Relaxed surfaces of Y2MnVC3 (C2/m)

Miller indices refer to the conventional cell with roughly a = 11.4 Å, b = 3.3 Å, c = 11.2 Å, beta = 114.0°. A slab's termination, or an adsorbate's site, needn't be the most stable one. Unless it was free, the lattice is the bulk crystal's, which may come from another functional.

A (31-2) slab (60 C, 20 Mn, 20 V and 40 Y atoms), relaxed in r2SCAN:
140
Lattice="7.5966 0 0 0.4117 20.8403 0 0 0 25.9443" pbc="T T F"
V 4.001 5.519 7.821
V 4.207 15.939 7.821
Mn 0.247 0.3 7.887
Mn 0.453 10.72 7.887
C 4.948 3.753 8.004
Y 7.252 4.59 7.988
Y 3.623 9.754 8.004
C 5.154 14.173 8.004
Y 7.458 15.011 7.988
Y 3.828 20.174 8.004
C 0.056 2.276 8.107
Y 2.618 2.831 8.085
C 4.037 7.421 8.11
Y 6.596 8.096 8.088
C 1.322 8.919 8.059
C 6.025 10.414 8.113
C 0.261 12.696 8.107
Y 2.824 13.251 8.085
C 4.243 17.841 8.11
Y 6.802 18.516 8.088
C 1.528 19.339 8.059
C 6.231 20.834 8.113
C 2.096 5.213 8.179
C 2.302 15.633 8.179
V 5.787 1.945 8.47
Mn 2.078 7.224 8.524
V 5.993 12.365 8.47
Mn 2.284 17.644 8.524
V 1.862 5.027 10.129
V 2.068 15.447 10.129
Mn 5.834 10.2 10.151
Mn 6.04 20.62 10.151
C 5.506 1.778 10.471
C 2.725 3.216 10.48
Y 5.031 4.169 10.47
C 7.506 4.714 10.526
C 1.829 6.992 10.479
C 6.654 8.456 10.476
Y 1.381 9.368 10.509
C 3.843 9.925 10.517
C 5.711 12.198 10.471
C 2.931 13.636 10.48
Y 5.237 14.589 10.47
C 7.712 15.134 10.526
C 2.035 17.412 10.479
C 6.86 18.876 10.476
Y 1.587 19.788 10.509
C 4.048 20.345 10.517
Y 0.423 2.321 10.567
Y 4.355 7.553 10.568
Y 0.629 12.741 10.567
Y 4.561 17.973 10.568
V 3.58 1.445 10.897
Mn 7.456 6.73 10.863
V 3.786 11.866 10.897
Mn 7.662 17.15 10.863
V 7.287 4.562 12.548
V 7.493 14.982 12.548
Mn 3.626 9.71 12.591
Mn 3.832 20.13 12.591
C 3.334 1.296 12.908
Y 2.842 3.691 12.92
C 7.246 6.509 12.887
Y 6.763 8.873 12.935
C 3.54 11.716 12.908
Y 3.048 14.111 12.92
C 7.452 16.929 12.887
Y 6.969 19.293 12.935
Y 5.84 1.837 13.025
C 0.543 2.764 12.972
C 5.347 4.232 13.036
Y 2.124 7.075 13.009
C 4.444 7.974 12.972
Y 6.046 12.258 13.025
C 0.748 13.184 12.972
C 5.553 14.652 13.036
Y 2.33 17.495 13.009
C 4.65 18.394 12.972
C 1.642 9.44 13.057
C 1.848 19.86 13.057
V 1.395 0.967 13.397
Mn 5.261 6.239 13.353
V 1.601 11.387 13.397
Mn 5.467 16.659 13.353
V 5.101 4.083 15.047
V 5.307 14.503 15.047
Mn 1.431 9.219 15.081
Mn 1.637 19.639 15.081
C 1.175 0.815 15.419
Y 0.662 3.207 15.377
C 5.045 6.024 15.427
Y 7.506 6.581 15.436
Y 4.533 8.396 15.377
C 1.381 11.235 15.419
Y 0.868 13.627 15.377
C 5.251 16.444 15.427
Y 7.712 17.001 15.436
Y 4.739 18.816 15.377
Y 3.651 1.36 15.474
C 5.957 2.313 15.465
C 3.176 3.75 15.473
C 2.234 7.493 15.468
C 7.059 8.956 15.465
Y 3.857 11.78 15.474
C 6.163 12.733 15.465
C 3.382 14.17 15.473
C 2.439 17.913 15.468
C 7.264 19.377 15.465
V 6.819 0.501 15.815
Mn 3.054 5.749 15.793
V 7.025 10.921 15.815
Mn 3.26 16.169 15.793
Mn 6.809 8.724 17.42
Mn 7.015 19.145 17.42
V 2.895 3.584 17.474
V 3.1 14.004 17.474
C 6.585 0.316 17.765
C 1.03 3.253 17.838
C 2.863 5.535 17.831
C 4.851 8.528 17.835
C 6.791 10.736 17.765
C 1.235 13.673 17.838
C 3.068 15.955 17.831
C 5.056 18.948 17.835
C 3.734 1.776 17.94
Y 6.064 2.697 17.86
Y 5.265 6.195 17.94
C 7.565 7.03 17.886
Y 2.291 7.853 17.857
C 3.94 12.196 17.94
Y 6.269 13.117 17.86
Y 5.471 16.615 17.94
C 7.771 17.45 17.886
Y 2.497 18.273 17.857
Y 1.43 0.938 17.956
Y 1.636 11.358 17.956
V 4.681 0.009 18.123
Mn 0.838 5.229 18.058
V 4.887 10.43 18.123
Mn 1.044 15.649 18.058

A (10-1) slab (36 C, 12 Mn, 12 V and 24 Y atoms), relaxed in r2SCAN:
84
Lattice="3.3311 0 0 0 24.6663 0 0 0 28.4373" pbc="T T F"
Y 0 0.129 7.793
Y 1.666 6.233 7.833
Y 0 12.462 7.793
Y 1.666 18.566 7.833
C 0 10.177 8.494
C 0 22.51 8.494
C 1.666 4.002 8.562
C 1.666 16.335 8.562
C 1.666 0.264 9.403
C 0 6.399 9.436
V 1.666 10.493 9.378
C 1.666 12.598 9.403
C 0 18.732 9.436
V 1.666 22.827 9.378
V 1.666 2.292 9.51
Mn 0 4.417 9.516
Mn 0 8.391 9.478
V 1.666 14.625 9.51
Mn 0 16.75 9.516
Mn 0 20.725 9.478
C 1.666 8.894 10.517
C 1.666 21.227 10.517
C 0 2.694 10.555
C 0 15.027 10.555
Y 0 0.368 11.306
Y 1.666 6.593 11.324
Y 0 12.701 11.306
Y 1.666 18.926 11.324
Y 1.666 3.289 12.41
Y 0 9.442 12.409
Y 1.666 15.622 12.41
Y 0 21.775 12.409
C 0 7.151 13.145
C 0 19.484 13.145
C 1.666 0.967 13.158
C 1.666 13.301 13.158
V 0 1.413 14.231
C 0 3.442 14.219
V 0 5.47 14.207
Mn 1.666 7.655 14.238
C 1.666 9.608 14.219
Mn 1.666 11.562 14.2
V 0 13.747 14.231
C 0 15.775 14.219
V 0 17.803 14.207
Mn 1.666 19.988 14.238
C 1.666 21.941 14.219
Mn 1.666 23.895 14.2
C 1.666 5.916 15.279
C 0 12.066 15.292
C 1.666 18.249 15.279
C 0 24.399 15.292
Y 1.666 3.595 16.028
Y 0 9.774 16.028
Y 1.666 15.928 16.028
Y 0 22.108 16.028
Y 1.666 0.291 17.114
Y 0 6.515 17.131
Y 1.666 12.624 17.114
Y 0 18.848 17.131
C 0 4.19 17.882
C 1.666 10.323 17.921
C 0 16.523 17.882
C 1.666 22.656 17.921
Mn 0 2.467 18.922
V 1.666 4.591 18.927
Mn 0 14.8 18.922
V 1.666 16.925 18.927
C 0 0.484 19.001
C 1.666 6.619 19.034
Mn 0 10.825 18.96
C 0 12.818 19.001
C 1.666 18.952 19.034
Mn 0 23.158 18.96
V 1.666 8.723 19.059
V 1.666 21.056 19.059
C 1.666 2.881 19.875
C 0 9.04 19.943
C 1.666 15.214 19.875
C 0 21.373 19.943
Y 1.666 0.651 20.604
Y 0 6.754 20.644
Y 1.666 12.984 20.604
Y 0 19.087 20.644

A (001) slab (12 C, 4 Mn, 4 V and 8 Y atoms, net moment 0.4 μB), relaxed in r2SCAN with the first 14 atoms held:
28
Lattice="3.3311 0 0 -1.6656 5.722 0 0 0 33.9389" pbc="T T F"
V 0 3.4 12.701
C 1.666 4.519 12.932
Y 1.666 0.682 13.48
C 0 2.27 14.385
Y 1.666 3.859 15.29
C 1.666 0.022 15.838
V 0 1.141 16.069
Mn 0 5.623 17.87
C 0 1.078 18.048
Y 1.666 2.93 18.616
C 0 4.541 19.495
Y 0 0.43 20.374
C 1.666 2.282 20.942
Mn 0 3.458 21.12
Mn 0 1.221 7.774
C 1.666 2.24 7.814
Y 0 4.17 8.378
C 0 0.005 9.242
Y 1.666 1.654 10.215
C 0 3.49 10.708
Mn 1.666 4.676 10.913
V 1.666 2.185 22.895
C 0 3.275 23.168
Y 1.666 5.178 23.645
C 1.666 1.017 24.617
Y 0 2.632 25.545
C 1.666 4.576 26.068
V 0 5.637 26.158

A (101) slab (48 C, 16 Mn, 16 V and 32 Y atoms), relaxed in r2SCAN:
112
Lattice="3.3311 0 0 0 37.9458 0 0 0 26.8077" pbc="T T F"
V 0 4.895 7.844
Mn 1.666 14.241 7.763
V 0 23.868 7.844
Mn 1.666 33.214 7.763
C 1.666 3.866 7.955
C 1.666 22.839 7.955
C 0 13.187 8.095
C 0 32.16 8.095
Y 0 1.933 8.482
Y 1.666 11.361 8.495
Y 0 20.906 8.482
Y 1.666 30.334 8.495
Y 0 17.355 8.848
Y 0 36.328 8.848
C 1.666 0.267 8.889
Y 1.666 7.869 8.876
C 0 9.658 8.903
C 1.666 19.24 8.889
Y 1.666 26.842 8.876
C 0 28.631 8.903
C 0 5.987 9.347
C 1.666 15.524 9.348
C 0 24.96 9.347
C 1.666 34.497 9.348
V 0 14.374 9.804
V 0 33.347 9.804
Mn 1.666 4.808 9.934
Mn 1.666 23.781 9.934
V 1.666 0.118 10.785
Mn 0 9.576 10.79
V 1.666 19.091 10.785
Mn 0 28.549 10.79
C 1.666 8.508 11.237
C 0 18.007 11.183
C 1.666 27.48 11.237
C 0 36.98 11.183
Y 0 6.639 11.743
Y 1.666 16.141 11.725
Y 0 25.612 11.743
Y 1.666 35.114 11.725
C 0 14.302 11.791
C 0 33.275 11.791
C 1.666 4.81 11.909
Y 1.666 12.469 11.932
C 1.666 23.782 11.909
Y 1.666 31.442 11.932
Y 0 2.991 11.986
Y 0 21.964 11.986
C 1.666 1.14 12.507
C 1.666 20.113 12.507
C 0 10.582 12.555
C 0 29.555 12.555
Mn 0 0.042 12.966
V 1.666 9.517 12.96
Mn 0 19.015 12.966
V 1.666 28.49 12.96
Mn 1.666 4.779 13.842
V 0 14.277 13.847
Mn 1.666 23.752 13.842
V 0 33.25 13.847
C 0 3.681 14.3
C 1.666 13.212 14.253
C 0 22.653 14.3
C 1.666 32.185 14.253
Y 1.666 1.83 14.822
Y 1.666 20.803 14.822
C 0 0.011 14.898
Y 0 11.325 14.875
C 0 18.984 14.898
Y 0 30.297 14.875
C 1.666 9.492 15.017
C 1.666 28.465 15.017
Y 0 7.653 15.082
Y 1.666 17.155 15.065
Y 0 26.626 15.082
Y 1.666 36.128 15.065
C 1.666 5.787 15.625
C 0 15.286 15.571
C 1.666 24.76 15.625
C 0 34.259 15.571
V 0 4.703 16.023
Mn 1.666 14.218 16.018
V 0 23.676 16.023
Mn 1.666 33.191 16.018
Mn 0 0.013 16.874
Mn 0 18.986 16.874
V 1.666 9.42 17.004
V 1.666 28.393 17.004
C 0 8.27 17.46
C 1.666 17.807 17.461
C 0 27.243 17.46
C 1.666 36.78 17.461
C 0 4.554 17.919
C 1.666 14.135 17.905
Y 0 15.924 17.932
C 0 23.527 17.919
C 1.666 33.108 17.905
Y 0 34.897 17.932
Y 1.666 6.439 17.959
Y 1.666 25.412 17.959
Y 1.666 2.888 18.326
Y 0 12.433 18.313
Y 1.666 21.861 18.326
Y 0 31.406 18.313
C 1.666 10.607 18.713
C 1.666 29.58 18.713
C 0 0.955 18.853
C 0 19.928 18.853
Mn 0 9.553 19.044
V 1.666 18.899 18.964
Mn 0 28.526 19.044
V 1.666 37.872 18.964
